Relaxed structures: TaS2

In TaS2, one Ta atom in 12 (site 1 of 2) was replaced by Mg or Pd. All runs used one cell of 36 atoms, in which the atoms and the lattice relaxed.

Mg substituting for Ta (site 1 of 2) in TaS2 (P63/mmc), 1 in 12, relaxed in r2SCAN+D3(BJ):
{"group": "P-31m", "cell": {"a": 5.835, "c": 23.686}, "sites": [["Mg", "1a", 0, 0, 0], ["S", "6k", 0, 0.3331, 0.1852], ["S", "6k", 0, 0.3333, 0.5639], ["S", "6k", 0, 0.3334, 0.3148], ["S", "6k", 0, 0.3445, 0.9374], ["Ta", "1b", 0, 0, 0.5], ["Ta", "2c", "1/3", "2/3", 0], ["Ta", "2d", "1/3", "2/3", 0.5], ["Ta", "2e", 0, 0, 0.2499], ["Ta", "4h", "1/3", "2/3", 0.2498]]}

Mg substituting for Ta (site 1 of 2) in TaS2 (P63/mmc), 1 in 12, relaxed in rVV10:
{"group": "P-31m", "cell": {"a": 5.911, "c": 23.812}, "sites": [["Mg", "1a", 0, 0, 0], ["S", "6k", 0, 0.3331, 0.1844], ["S", "6k", 0, 0.3333, 0.5645], ["S", "6k", 0, 0.3334, 0.3153], ["S", "6k", 0, 0.3441, 0.937], ["Ta", "1b", 0, 0, 0.5], ["Ta", "2c", "1/3", "2/3", 0], ["Ta", "2d", "1/3", "2/3", 0.5], ["Ta", "2e", 0, 0, 0.2498], ["Ta", "4h", "1/3", "2/3", 0.2497]]}

Mg substituting for Ta (site 1 of 2) in TaS2 (P63/mmc), 1 in 12, relaxed in HSE06+D3(BJ):
{"group": "P-31m", "cell": {"a": 5.754, "c": 22.747}, "sites": [["Mg", "1a", 0, 0, 0], ["S", "6k", 0, 0.333, 0.1828], ["S", "6k", 0, 0.3333, 0.567], ["S", "6k", 0, 0.3335, 0.3177], ["S", "6k", 0, 0.3438, 0.9345], ["Ta", "1b", 0, 0, 0.5], ["Ta", "2c", "1/3", "2/3", 0], ["Ta", "2d", "1/3", "2/3", 0.5], ["Ta", "2e", 0, 0, 0.2501], ["Ta", "4h", "1/3", "2/3", 0.25]]}

Pd substituting for Ta (site 1 of 2) in TaS2 (P63/mmc), 1 in 12, relaxed in r2SCAN+D3(BJ):
36
Lattice="-5.0304 2.9063 0.0168 -5.0304 -2.9063 -0.0169 0.0001 0.1338 23.7165" pbc="T T T"
Pd -5.041 -2.648 0.008
S -8.416 -0.864 1.392
S -1.665 -0.864 1.392
S -5.04 -0.736 1.662
S -6.72 -1.839 4.388
S -3.362 -1.839 4.388
S -5.041 1.064 4.411
Ta -5.041 -2.821 5.918
Ta -6.72 0.09 5.94
Ta -3.362 0.09 5.94
S -6.716 -1.858 7.466
S -3.367 -1.858 7.466
S -5.041 1.048 7.485
S -8.394 -0.9 10.347
S -5.041 -0.9 10.348
S -1.687 -0.9 10.347
Ta -6.718 0.06 11.872
Ta -3.364 0.06 11.872
Ta -0.01 0.061 11.872
S -8.394 1.021 13.397
S -5.041 1.021 13.397
S -1.687 1.021 13.397
S -5.04 -0.925 16.261
S -6.714 1.981 16.279
S -3.367 1.981 16.279
Ta -6.72 0.032 17.804
Ta -3.361 0.032 17.804
Ta -5.04 2.946 17.827
S -5.04 -0.936 19.338
S -6.717 1.96 19.354
S -3.363 1.96 19.354
S -8.347 1.065 22.201
S -1.734 1.065 22.2
S -5.041 1.072 22.279
Ta -6.642 -0.028 23.692
Ta -3.44 -0.027 23.692

Pd substituting for Ta (site 1 of 2) in TaS2 (P63/mmc), 1 in 12, relaxed in rVV10:
36
Lattice="-5.0977 2.9458 0.018 -5.0977 -2.9459 -0.018 0 0.1447 23.8212" pbc="T T T"
Pd -5.109 -2.669 0.01
S -8.52 -0.876 1.417
S -1.697 -0.876 1.417
S -5.108 -0.728 1.69
S -6.812 -1.856 4.389
S -3.405 -1.856 4.389
S -5.108 1.088 4.415
Ta -5.109 -2.849 5.94
Ta -6.808 0.098 5.965
Ta -3.409 0.098 5.965
S -6.806 -1.877 7.512
S -3.411 -1.877 7.512
S -5.108 1.07 7.533
S -8.507 -0.909 10.377
S -5.108 -0.909 10.377
S -1.71 -0.909 10.377
Ta -6.808 0.064 11.925
Ta -3.409 0.064 11.925
Ta -5.108 3.01 11.943
S -8.507 1.037 13.473
S -5.108 1.037 13.472
S -1.71 1.037 13.473
S -5.108 -0.94 16.318
S -6.804 2.007 16.337
S -3.412 2.007 16.337
Ta -6.808 0.032 17.883
Ta -3.408 0.032 17.883
Ta -5.108 2.983 17.909
S -5.108 -0.951 19.44
S -6.809 1.984 19.457
S -3.407 1.984 19.457
S -8.448 1.097 22.273
S -1.768 1.097 22.273
S -5.108 1.098 22.368
Ta -6.731 -0.025 23.794
Ta -3.486 -0.024 23.793
